Relaxed crystal structures

TlSb(PO4)2 (P-3), relaxed in r2SCAN:
{"group": "P-3", "cell": {"a": 4.81, "c": 8.748}, "sites": [["Tl", "1a", 0, 0, 0], ["Sb", "1b", 0, 0, 0.5], ["P", "2d", "1/3", "2/3", 0.2999], ["O", "2d", "1/3", "2/3", 0.1306], ["O", "6g", 0.0504, 0.3496, 0.3663]]}

NaMo2SbO8 (C2), relaxed in r2SCAN:
{"group": "I2", "cell": {"a": 5.322, "b": 11.947, "c": 5.186, "beta": 91.49}, "sites": [["Mo", "2a", 0, 0.003, 0], ["Na", "2a", 0, 0.4762, 0], ["Mo", "2b", 0.5, 0.2347, 0], ["Sb", "2b", 0.5, 0.7017, 0], ["O", "4c", 0.1573, 0.0831, 0.2663], ["O", "4c", -0.2245, -0.0795, 0.1348], ["O", "4c", 0.3248, 0.1544, -0.244], ["O", "4c", 0.7227, 0.3184, -0.1445]]}

Ba2YSbO6 (Fm-3m), relaxed in PBEsol:
{"group": "Fm-3m", "cell": {"a": 8.398}, "sites": [["Ba", "8c", 0.25, 0.25, 0.25], ["Y", "4a", 0, 0, 0], ["Sb", "4b", 0.5, 0.5, 0.5], ["O", "24e", 0.2625, 0, 0]]}

SbAsO4 (I41), relaxed in r2SCAN:
{"group": "I4_1", "cell": {"a": 5.051, "c": 12.176}, "sites": [["As", "4a", 0, 0, 0], ["Sb", "4a", 0, 0, 0.4522], ["O", "8b", 0.2507, 0.1374, 0.0773], ["O", "8b", 0.138, -0.243, -0.0745]]}

BiSb(AsO4)2 (Pm), relaxed in r2SCAN:
{"group": "Pm", "cell": {"a": 5.25, "b": 7.112, "c": 4.836, "beta": 96.69}, "sites": [["Sb", "1a", 0.18, 0, 0.195], ["As", "1a", 0.6211, 0, 0.7299], ["O", "1a", 0.3179, 0, 0.8274], ["O", "1a", 0.5534, 0, 0.3764], ["O", "2c", 0.8012, 0.1833, 0.8417], ["Bi", "1b", 0.8678, 0.5, 0.8474], ["As", "1b", 0.4023, 0.5, 0.3154], ["O", "1b", 0.7112, 0.5, 0.2398], ["O", "1b", 0.4446, 0.5, 0.6667], ["O", "2c", 0.2232, 0.316, 0.1834]]}

TlSb(AsO4)2 (P-3), relaxed in r2SCAN:
{"group": "P-3", "cell": {"a": 4.949, "c": 8.896}, "sites": [["Tl", "1a", 0, 0, 0], ["Sb", "1b", 0, 0, 0.5], ["As", "2d", "1/3", "2/3", 0.297], ["O", "2d", "1/3", "2/3", 0.1137], ["O", "6g", 0.0261, 0.3319, 0.3679]]}

SbPO4 (P21/m), relaxed in r2SCAN:
{"group": "P2_1/m", "cell": {"a": 5.176, "b": 6.78, "c": 4.798, "beta": 95.12}, "sites": [["Sb", "2e", 0.1839, 0.25, 0.2043], ["P", "2e", 0.6077, 0.25, 0.7259], ["O", "2e", 0.3324, 0.25, 0.8341], ["O", "2e", 0.5492, 0.25, 0.4024], ["O", "4f", 0.7659, 0.0696, 0.8227]]}
